Relaxed structures: R-3m LaSb5O12(10-14) on F-43m CdS(110)

1 cell of LaSb5O12(10-14) on 3 of CdS(110), with [1-210] along [1-1-2]; the film is strained by +1.2% and −1.5% in the plane and +0.2% along its normal. The learned potential PET-MAD placed the film on the substrate, for up to three pairs of terminations. DFT then relaxed up to 6 Å on each side of the interface, with the rest of the substrate held and the rest of the film rigid, and the same atoms of each slab alone.

The interface (33 Cd, 6 La, 72 O, 33 S and 30 Sb atoms), relaxed in r2SCAN+rVV10:
174
Lattice="4.1451 5.862 0 -8.2902 5.862 0 0 0 57.6" pbc="T T F"
S -2.065 1.59 7.123
S -6.21 7.452 7.123
S -2.065 7.452 7.123
Cd 0.007 0.443 7.772
Cd -4.138 6.305 7.772
Cd 0.007 6.305 7.772
Cd -2.067 2.965 9.22
Cd 2.078 2.965 9.22
Cd -2.067 8.827 9.22
S -4.14 4.418 9.389
S 0.005 4.418 9.389
S -4.14 10.28 9.389
S -2.069 1.511 11.361
S -6.214 7.373 11.361
S -2.069 7.373 11.361
Cd 0.003 0.048 11.455
Cd -4.142 5.91 11.455
Cd 0.003 5.91 11.455
Cd -2.072 2.931 13.465
Cd 2.072 2.931 13.465
S -4.145 4.396 13.465
S 0 4.397 13.465
Cd -2.072 8.793 13.465
S -4.145 10.258 13.465
Cd 0 0 15.538
S -2.073 1.466 15.538
Cd -4.145 5.862 15.538
Cd 0 5.862 15.538
S -6.218 7.327 15.538
S -2.073 7.328 15.538
Cd -2.072 2.931 17.61
Cd 2.072 2.931 17.61
S -4.145 4.396 17.61
S 0 4.397 17.61
Cd -2.072 8.793 17.61
S -4.145 10.258 17.61
Cd 0 0 19.683
S -2.073 1.466 19.683
Cd -4.145 5.862 19.683
Cd 0 5.862 19.683
S -6.218 7.327 19.683
S -2.073 7.328 19.683
Cd -2.072 2.931 21.755
Cd 2.072 2.931 21.755
S -4.145 4.396 21.755
S 0 4.397 21.755
Cd -2.072 8.793 21.755
S -4.145 10.258 21.755
S 1.994 7.157 23.654
Cd -8.233 5.909 23.767
Cd -4.095 5.927 23.806
Cd -0.191 5.882 23.755
S -6.187 7.392 23.899
S -2.093 7.499 23.988
S -0.225 4.03 25.565
Cd -2.463 2.749 25.653
Cd 2.103 3.165 25.882
S -4.123 4.546 25.896
S -4.155 10.414 25.895
Cd -2.038 8.967 26.259
Cd -0.454 5.72 27.257
Cd -0.165 0.557 27.62
S 1.571 7.058 27.634
S -2.265 7.025 28.146
S -6.227 7.592 28.126
O -1.953 10.145 28.229
Cd -4.439 5.69 28.357
Sb -3.268 9.656 29.509
O -0.71 2.3 29.624
Sb -2.427 3.211 29.612
O -6.364 8.039 29.715
O -3.906 11.516 29.742
O -4.063 5.955 30.661
Sb 0.447 1.373 30.884
O 0.767 7.991 30.942
O -1.645 4.435 31.018
O -1.921 9.553 30.978
La -1.787 6.937 31.127
O 0.423 5.633 31.93
Sb -5.061 5.079 32.081
O -6.618 6.336 32.142
O 3.153 6.548 32.1
O 0.628 2.843 32.187
Sb -0.68 4.221 32.718
Sb 1.359 7.171 32.667
O -3.094 7.948 33.059
Sb -4.651 9.184 33.054
O -0.419 7.862 33.248
O -1.956 5.624 33.307
O -1.858 2.84 33.457
La 0.223 1.359 34.387
O 1.857 6.317 34.402
Sb -1.845 7.231 34.444
O -5.588 8.145 34.418
O -3.902 10.423 34.381
O 0.221 4.016 34.465
O -5.985 5.763 35.378
O -3.3 6.598 35.595
O -1.721 8.819 35.598
Sb 0.935 5.264 35.812
O -0.691 6.404 35.796
Sb -5.065 7.311 36.142
Sb -2.995 10.243 36.144
O -1.152 2.36 36.49
Sb -2.778 3.501 36.473
O 1.459 2.163 36.689
O 4.02 5.803 36.689
O -4.144 8.857 36.913
O -2.074 4.734 37.848
O 0.426 8.289 37.847
Sb 0.003 1.53 37.864
O -4.564 6.492 37.88
La -2.071 7.394 37.864
O -2.066 10.051 37.882
O 0.007 5.922 38.822
O 0.125 3.116 39.041
O 2.692 6.757 39.039
O -7.135 6.564 39.24
Sb -5.508 5.424 39.256
Sb -1.148 4.541 39.588
Sb 0.927 7.471 39.586
O -3.45 8.381 39.934
Sb -5.077 9.523 39.917
O -2.423 5.963 40.133
O -0.839 8.185 40.133
O -2.297 3.155 40.357
La -0.225 1.691 41.308
O -0.219 4.349 41.326
O 1.428 6.652 41.324
Sb -2.296 7.552 41.308
O -6.018 8.448 41.291
O -4.373 10.756 41.292
O -6.436 6.082 42.266
O -3.752 6.917 42.483
O -2.173 9.138 42.486
Sb 0.483 5.584 42.7
O -1.143 6.723 42.684
Sb -5.517 7.631 43.03
Sb -3.446 10.563 43.032
O -1.603 2.679 43.378
Sb -3.23 3.82 43.361
O 1.007 2.483 43.577
O 3.568 6.123 43.577
O -4.596 9.177 43.801
Sb -0.445 1.85 44.728
O -2.463 5.039 44.72
O -4.993 6.78 44.752
La -2.542 7.717 44.797
O -0.024 8.635 44.776
O -2.521 10.359 44.779
O -0.392 6.244 45.751
O -0.297 3.409 45.924
O 2.257 7.087 45.93
Sb -5.915 5.718 46.128
O -7.515 6.921 46.108
Sb -1.553 4.835 46.478
Sb 0.473 7.824 46.517
O -3.913 8.648 46.912
O -2.812 6.262 46.976
Sb 2.807 4.022 47.115
O -1.296 8.502 47.113
O -2.684 3.456 47.274
La -0.579 1.801 48.007
O -0.574 4.583 48.211
O 3.519 5.436 48.233
O 1.048 7.006 48.257
Sb -2.75 7.752 48.289
O 1.869 2.904 48.62
O -4.302 6.897 49.148
O -2.954 9.41 49.408
Sb 0.074 5.87 49.532
O -1.524 6.946 49.584
Sb -5.43 8.041 50.204
O -3.933 9.332 50.47

The strained slab of R-3m LaSb5O12(10-14) alone (6 La, 72 O and 30 Sb atoms), relaxed in r2SCAN+rVV10:
108
Lattice="4.1451 5.862 0 -8.2902 5.862 0 0 0 35.84" pbc="T T F"
O -2.096 8.524 7.162
O -6.983 6.099 7.711
O -0.659 2.037 7.805
Sb -2.285 3.14 7.865
Sb -2.644 10.061 8.065
O -4.182 9.761 9.049
O 0.914 7.893 9.139
Sb 0.382 1.2 9.192
O -1.621 4.447 9.156
O -3.913 6.36 9.22
La -1.793 7.114 9.275
O -5.387 3.974 9.359
O 0.456 5.597 10.14
O 0.585 2.814 10.265
O 3.138 6.382 10.35
O -6.633 6.319 10.472
Sb -4.805 5.421 10.626
Sb -0.671 4.227 10.906
Sb 1.361 7.125 10.916
Sb -4.681 9.249 11.248
O -3.013 8.087 11.294
O -1.939 5.629 11.499
O -0.382 7.855 11.47
O -1.811 2.809 11.618
O 0.264 4.007 12.639
O -3.891 10.45 12.627
La 0.277 1.346 12.663
O 1.875 6.335 12.659
Sb -1.836 7.236 12.658
O -5.545 8.071 12.658
O -5.965 5.743 13.608
O -3.28 6.578 13.825
O -1.701 8.799 13.828
Sb 0.955 5.245 14.042
O -0.672 6.384 14.026
Sb -5.045 7.292 14.372
Sb -2.975 10.224 14.374
O -1.132 2.34 14.72
Sb -2.758 3.481 14.704
O 1.479 2.144 14.92
O 4.04 5.783 14.919
O -4.124 8.838 15.143
Sb 0.023 1.51 16.094
O -2.055 4.715 16.078
O -4.544 6.473 16.11
La -2.051 7.374 16.094
O 0.446 8.269 16.077
O -2.046 10.031 16.113
O 0.027 5.903 17.052
O 0.145 3.097 17.272
O 2.712 6.738 17.269
Sb -5.488 5.404 17.486
O -7.115 6.544 17.47
Sb -1.128 4.521 17.818
Sb 0.947 7.451 17.816
Sb -5.057 9.503 18.148
O -3.43 8.362 18.164
O -2.403 5.943 18.363
O -0.82 8.165 18.363
O -2.277 3.135 18.587
La -0.205 1.672 19.538
Sb -2.276 7.532 19.538
O -5.998 8.429 19.521
O -4.353 10.736 19.522
O -0.2 4.329 19.557
O 1.448 6.632 19.554
O -6.417 6.062 20.496
O -3.732 6.897 20.713
O -2.153 9.118 20.716
Sb 0.503 5.564 20.93
O -1.123 6.704 20.914
Sb -5.497 7.611 21.26
Sb -3.427 10.543 21.262
O -1.583 2.659 21.608
Sb -3.21 3.801 21.591
O 1.027 2.463 21.807
O 3.588 6.103 21.807
O -4.576 9.157 22.031
Sb -0.425 1.83 22.958
O -2.444 5.019 22.95
O -4.973 6.76 22.982
La -2.522 7.697 23.027
O -0.004 8.615 23.006
O -2.501 10.339 23.009
O -0.372 6.225 23.981
O -0.277 3.39 24.154
O 2.277 7.067 24.16
O -7.495 6.902 24.338
Sb -5.895 5.698 24.358
Sb -1.534 4.815 24.708
Sb 0.493 7.804 24.748
O -3.893 8.628 25.142
O -2.792 6.243 25.206
Sb 2.827 4.002 25.345
O -1.276 8.482 25.343
O -2.664 3.436 25.504
La -0.559 1.781 26.237
O -0.554 4.563 26.441
O 3.539 5.416 26.463
O 1.068 6.987 26.487
Sb -2.73 7.733 26.519
O 1.889 2.885 26.85
O -4.282 6.877 27.378
O -2.934 9.39 27.638
Sb 0.094 5.851 27.763
O -1.504 6.927 27.814
Sb -5.41 8.022 28.434
O -3.913 9.313 28.7
